Relaxed structures from a DFT study of AlF adsorbed on Al-terminated γ-TiAl(110)

They can include metastable forms and reference structures, such as a clean host or a free molecule. Learned potentials proposed many of the starting structures, and made any amorphous part.

A slab (Al49FTi36), relaxed in rev-vdW-DF2 with the first 48 atoms held:
86
Lattice="12.1905 0 0 -4.0635 11.2331 0 0 0 25" pbc="T T F"
Al 0 1.404 6
Al 4.064 1.404 6
Al 8.127 1.404 6
Al 0 4.212 6
Al 4.064 4.212 6
Al 8.127 4.212 6
Al 0 7.021 6
Al 4.064 7.021 6
Al 8.127 7.021 6
Al 0 9.829 6
Al 4.064 9.829 6
Al 8.127 9.829 6
Ti 2.032 0 7.404
Ti 6.095 0 7.404
Ti 10.159 0 7.404
Ti 2.032 2.808 7.404
Ti 6.095 2.808 7.404
Ti 10.159 2.808 7.404
Ti -2.032 5.617 7.404
Ti 2.032 5.617 7.404
Ti 6.095 5.617 7.404
Ti -2.032 8.425 7.404
Ti 2.032 8.425 7.404
Ti 6.095 8.425 7.404
Al 0 1.404 8.808
Al 4.064 1.404 8.808
Al 8.127 1.404 8.808
Al 0 4.212 8.808
Al 4.064 4.212 8.808
Al 8.127 4.212 8.808
Al 0 7.021 8.808
Al 4.064 7.021 8.808
Al 8.127 7.021 8.808
Al 0 9.829 8.808
Al 4.064 9.829 8.808
Al 8.127 9.829 8.808
Ti 2.032 0 10.212
Ti 6.095 0 10.212
Ti 10.159 0 10.212
Ti 2.032 2.808 10.212
Ti 6.095 2.808 10.212
Ti 10.159 2.808 10.212
Ti -2.032 5.617 10.212
Ti 2.032 5.617 10.212
Ti 6.095 5.617 10.212
Ti -2.032 8.425 10.212
Ti 2.032 8.425 10.212
Ti 6.095 8.425 10.212
Al -0.005 1.389 11.642
Al 4.069 1.424 11.629
Al 8.127 1.399 11.643
Al -0.005 4.191 11.628
Al 4.069 4.227 11.643
Al 8.128 4.218 11.643
Al -0.002 7.006 11.61
Al 4.058 7.022 11.639
Al 8.135 7.023 11.639
Al 0.002 9.844 11.61
Al 4.056 9.826 11.639
Al 8.131 9.827 11.64
Ti 2.075 0.01 13.038
Ti 6.064 0.016 13.035
Ti 2.031 2.807 13.043
Ti -1.998 5.6 13.033
Ti 1.986 5.604 13.036
Ti -1.953 8.427 13.014
Ti 1.954 8.423 13.013
Ti 6.094 8.425 13.018
Ti 6.101 2.841 13.056
Ti 10.154 2.776 13.055
Ti 6.108 5.655 13.094
Ti 6.082 11.194 13.091
Al 3.93 7.022 14.35
Al 0.017 1.38 14.367
Al 4.07 1.431 14.366
Al 8.102 1.394 14.376
Al -0.006 4.184 14.366
Al 4.045 4.234 14.367
Al 8.154 4.221 14.376
Al -0.004 7.006 14.363
Al 8.265 7.026 14.352
Al 0.006 9.843 14.363
Al 3.932 9.821 14.353
Al 8.253 9.824 14.35
Al 6.095 8.404 15.553
F 6.095 8.422 17.224

A slab (Al49FTi36), relaxed in rev-vdW-DF2 with the first 48 atoms held:
86
Lattice="12.1905 0 0 -4.0635 11.2331 0 0 0 25" pbc="T T F"
Al 0 1.404 6
Al 4.064 1.404 6
Al 8.127 1.404 6
Al 0 4.212 6
Al 4.064 4.212 6
Al 8.127 4.212 6
Al 0 7.021 6
Al 4.064 7.021 6
Al 8.127 7.021 6
Al 0 9.829 6
Al 4.064 9.829 6
Al 8.127 9.829 6
Ti 2.032 0 7.404
Ti 6.095 0 7.404
Ti 10.159 0 7.404
Ti 2.032 2.808 7.404
Ti 6.095 2.808 7.404
Ti 10.159 2.808 7.404
Ti -2.032 5.617 7.404
Ti 2.032 5.617 7.404
Ti 6.095 5.617 7.404
Ti -2.032 8.425 7.404
Ti 2.032 8.425 7.404
Ti 6.095 8.425 7.404
Al 0 1.404 8.808
Al 4.064 1.404 8.808
Al 8.127 1.404 8.808
Al 0 4.212 8.808
Al 4.064 4.212 8.808
Al 8.127 4.212 8.808
Al 0 7.021 8.808
Al 4.064 7.021 8.808
Al 8.127 7.021 8.808
Al 0 9.829 8.808
Al 4.064 9.829 8.808
Al 8.127 9.829 8.808
Ti 2.032 0 10.212
Ti 6.095 0 10.212
Ti 10.159 0 10.212
Ti 2.032 2.808 10.212
Ti 6.095 2.808 10.212
Ti 10.159 2.808 10.212
Ti -2.032 5.617 10.212
Ti 2.032 5.617 10.212
Ti 6.095 5.617 10.212
Ti -2.032 8.425 10.212
Ti 2.032 8.425 10.212
Ti 6.095 8.425 10.212
Al -0.004 1.406 11.641
Al 4.072 1.406 11.637
Al 8.124 1.389 11.61
Al -0.007 4.208 11.64
Al 4.069 4.211 11.639
Al 8.129 4.228 11.61
Al -0.001 7.015 11.643
Al 4.058 7.005 11.642
Al 8.133 7.041 11.628
Al 0 9.833 11.643
Al 4.058 9.808 11.628
Al 8.132 9.845 11.642
Ti 2.038 2.808 13.017
Ti 6.171 2.81 13.01
Ti 10.076 2.806 13.015
Ti 6.14 5.629 13.036
Ti 10.125 5.631 13.034
Ti 6.096 8.425 13.043
Ti 2.064 11.215 13.033
Ti 6.048 11.223 13.037
Ti 2.047 0.039 13.094
Ti 2.02 5.577 13.093
Ti 2.026 8.391 13.056
Ti -2.028 8.457 13.056
Al 4.193 4.209 14.35
Al -0.131 1.408 14.35
Al 4.2 1.41 14.353
Al 8.119 1.389 14.362
Al -0.135 4.204 14.353
Al 8.129 4.227 14.362
Al -0.026 7.009 14.376
Al 4.082 6.998 14.366
Al 8.133 7.048 14.366
Al 0.026 9.837 14.375
Al 4.056 9.801 14.366
Al 8.109 9.853 14.368
Al 2.029 2.8 15.554
F 2.039 2.793 17.225
